Relaxed structures from a DFT study of one Cr atom on free-standing graphene with a six-atom hole (one ring)

They can include metastable forms and reference structures, such as a clean host or a free molecule. Learned potentials proposed many of the starting structures, and made any amorphous part.

A slab (C66Cr, net moment 4 μB), relaxed in r2SCAN+rVV10:
67
Lattice="14.7285 0 0 -7.3642 12.7552 0 0 0 14" pbc="T T F"
Cr 13.971 0.436 0.023
C 3.688 0.703 0.015
C 6.146 0.703 0.023
C 8.593 0.708 0.031
C 11.048 0.728 0.034
C 2.524 1.433 0.014
C 4.919 1.416 0.018
C 7.366 1.415 0.027
C 9.815 1.424 0.034
C 12.263 1.422 0.034
C -0.035 2.719 0.022
C 2.436 2.808 0.014
C 4.905 2.829 0.017
C 7.36 2.836 0.025
C 9.81 2.838 0.033
C 12.256 2.822 0.032
C -1.212 3.508 0.026
C 1.17 3.482 0.017
C 3.675 3.531 0.014
C 6.135 3.544 0.02
C 8.584 3.546 0.028
C 11.038 3.542 0.032
C -1.219 4.934 0.024
C 1.213 4.92 0.017
C 3.678 4.954 0.014
C 6.135 4.961 0.017
C 8.587 4.962 0.023
C 11.047 4.957 0.027
C 0.002 5.648 0.02
C -2.447 5.653 0.024
C 2.448 5.652 0.015
C 4.905 5.671 0.014
C 7.362 5.669 0.018
C 9.821 5.667 0.023
C -2.443 7.07 0.021
C 0.013 7.072 0.02
C 2.465 7.079 0.016
C 4.912 7.092 0.014
C 7.366 7.091 0.015
C 9.827 7.079 0.018
C -3.668 7.781 0.018
C -1.212 7.782 0.021
C 1.237 7.788 0.019
C 3.693 7.808 0.016
C 6.143 7.806 0.013
C 8.597 7.786 0.015
C -3.658 9.199 0.016
C -1.205 9.198 0.021
C 1.245 9.207 0.022
C 3.709 9.243 0.019
C 6.15 9.24 0.014
C 8.599 9.209 0.012
C -4.891 9.914 0.012
C -2.435 9.909 0.018
C 0.018 9.912 0.023
C 2.473 9.928 0.023
C 7.384 9.852 0.012
C 4.932 10 0.019
C -4.819 11.284 0.011
C -2.432 11.322 0.018
C 0.019 11.334 0.025
C 2.481 11.342 0.028
C 4.991 11.425 0.024
C -3.668 12.033 0.014
C -1.209 12.04 0.023
C 1.244 12.046 0.029
C 3.72 12.049 0.03

A slab (C66Cr, net moment 2 μB), relaxed in r2SCAN+rVV10:
67
Lattice="14.7285 0 0 -7.3642 12.7552 0 0 0 14" pbc="T T F"
Cr 0.782 0.43 0.028
C 3.708 0.73 0.027
C 6.162 0.71 0.028
C 8.61 0.703 0.029
C 11.069 0.702 0.028
C 2.492 1.422 0.026
C 4.94 1.425 0.027
C 7.388 1.415 0.028
C 9.835 1.415 0.029
C 12.233 1.431 0.028
C 0.062 2.718 0.026
C 2.5 2.822 0.026
C 4.945 2.838 0.027
C 7.396 2.836 0.028
C 9.85 2.829 0.028
C 12.32 2.806 0.027
C -1.144 3.483 0.027
C 1.239 3.508 0.026
C 3.718 3.541 0.026
C 6.171 3.547 0.027
C 8.62 3.544 0.028
C 11.08 3.53 0.028
C -1.187 4.921 0.027
C 1.246 4.934 0.026
C 3.709 4.957 0.027
C 6.169 4.963 0.027
C 8.62 4.96 0.027
C 11.078 4.953 0.027
C 0.023 5.648 0.027
C -2.421 5.652 0.027
C 2.473 5.653 0.027
C 4.934 5.667 0.027
C 7.393 5.669 0.027
C 9.849 5.671 0.027
C -2.439 7.08 0.027
C 0.015 7.072 0.027
C 2.47 7.071 0.027
C 4.927 7.079 0.027
C 7.39 7.091 0.027
C 9.842 7.093 0.027
C -3.667 7.809 0.027
C -1.211 7.789 0.027
C 1.238 7.782 0.027
C 3.694 7.78 0.028
C 6.157 7.786 0.027
C 8.611 7.807 0.027
C -3.682 9.243 0.027
C -1.218 9.207 0.028
C 1.232 9.198 0.028
C 3.685 9.198 0.028
C 6.156 9.209 0.028
C 8.603 9.241 0.028
C -2.447 9.928 0.027
C 0.008 9.912 0.028
C 2.461 9.908 0.028
C 4.917 9.912 0.029
C 7.37 9.852 0.028
C -4.907 10.002 0.027
C -2.454 11.342 0.027
C 0.009 11.333 0.028
C 2.459 11.322 0.029
C 4.844 11.283 0.029
C -4.965 11.426 0.026
C -3.695 12.05 0.027
C -1.219 12.047 0.028
C 1.235 12.04 0.029
C 3.694 12.032 0.029

A slab (C66Cr, net moment 1 μB), relaxed in r2SCAN+rVV10:
67
Lattice="14.7285 0 0 -7.3642 12.7552 0 0 0 14" pbc="T T F"
C 3.69 0.719 7.007
C 6.148 0.711 7.002
C 8.602 0.704 6.996
C 11.079 0.701 6.994
C 12.348 1.325 6.996
C 4.925 1.428 7.005
C 7.374 1.417 7
C 9.838 1.408 6.995
C 2.54 1.467 7.008
C 12.29 2.749 6.998
C 2.467 2.838 7.006
C 4.923 2.842 7.004
C 7.375 2.839 7
C 9.83 2.823 6.997
C 0.013 2.899 7.003
C -1.22 3.51 7.001
C 1.228 3.542 7.005
C 8.601 3.543 6.998
C 11.065 3.507 6.997
C 3.699 3.552 7.004
C 6.151 3.552 7.001
C -1.228 4.944 7.001
C 11.05 4.942 6.999
C 1.226 4.965 7.003
C 3.689 4.971 7.002
C 6.145 4.968 7
C 8.595 4.962 6.998
C -2.459 5.658 7.001
C -0.006 5.659 7.002
C 2.456 5.671 7.001
C 4.913 5.679 6.999
C 7.369 5.678 6.998
C 9.822 5.671 6.999
C -2.465 7.079 7.001
C -0.009 7.081 7.001
C 2.449 7.083 6.998
C 4.91 7.098 6.996
C 7.36 7.102 6.997
C 9.805 7.098 6.999
C -3.695 7.798 7.001
C -1.237 7.79 7.002
C 1.215 7.788 6.999
C 3.674 7.793 6.995
C 6.138 7.817 6.995
C 8.57 7.829 6.998
C -3.696 9.22 7.002
C -1.237 9.207 7.002
C 1.213 9.204 6.997
C 3.666 9.209 6.993
C 6.145 9.243 6.994
C 8.527 9.268 6.999
C -4.936 9.944 7.002
C -2.467 9.921 7.003
C -0.013 9.914 6.999
C 2.438 9.912 6.994
C 4.884 9.928 6.992
C 7.322 10.032 6.996
C -4.849 11.319 7.004
C -2.452 11.335 7.004
C -0.005 11.336 6.999
C 2.443 11.326 6.993
C 4.891 11.328 6.993
C -3.685 12.049 7.006
C -1.226 12.047 7.002
C 1.221 12.041 6.996
C 3.676 12.021 6.992
Cr 6.602 12.32 6.997

A slab (C66Cr, net moment 3 μB), relaxed in r2SCAN+rVV10:
67
Lattice="14.7285 0 0 -7.3642 12.7552 0 0 0 14" pbc="T T F"
Cr 13.912 0.011 6.998
C 3.665 0.718 7.003
C 6.13 0.711 7.013
C 8.583 0.708 7.018
C 11.043 0.713 7.012
C 2.493 1.444 6.995
C 4.905 1.423 7.006
C 7.355 1.419 7.016
C 9.81 1.417 7.017
C 12.304 1.352 7.007
C 0.001 2.739 6.992
C 2.451 2.826 6.99
C 4.908 2.84 7
C 7.361 2.839 7.011
C 9.815 2.832 7.014
C 12.283 2.774 7.005
C -1.199 3.487 6.996
C 1.191 3.504 6.987
C 3.682 3.547 6.99
C 8.59 3.546 7.011
C 11.056 3.517 7.009
C 6.136 3.552 7.002
C -1.22 4.924 6.994
C 1.218 4.938 6.984
C 11.051 4.942 7.003
C 3.684 4.968 6.985
C 6.137 4.971 6.994
C 8.59 4.966 7.003
C -2.448 5.645 6.998
C -0.004 5.651 6.988
C 2.448 5.664 6.982
C 4.91 5.685 6.986
C 7.363 5.682 6.996
C 9.82 5.668 7.002
C -2.454 7.07 6.997
C 0 7.073 6.99
C 2.457 7.088 6.983
C 4.916 7.11 6.983
C 7.362 7.104 6.99
C 9.812 7.091 6.997
C -3.682 7.788 6.998
C -1.229 7.785 6.996
C 1.224 7.789 6.988
C 3.685 7.812 6.983
C 6.144 7.832 6.986
C 8.582 7.816 6.993
C -3.682 9.208 6.999
C -1.229 9.204 7.001
C 1.225 9.208 6.996
C 3.692 9.239 6.989
C 8.556 9.25 6.993
C 6.166 9.268 6.987
C -4.916 9.932 6.997
C -2.458 9.916 7.003
C -0.005 9.916 7.003
C 2.45 9.924 6.997
C 4.917 9.981 6.99
C 7.365 10.014 6.991
C -4.874 11.314 7
C -2.459 11.332 7.008
C -0.007 11.336 7.011
C 2.446 11.337 7.007
C 4.938 11.402 6.998
C -3.702 12.038 7.005
C -1.236 12.045 7.012
C 1.217 12.045 7.014
C 3.676 12.04 7.007
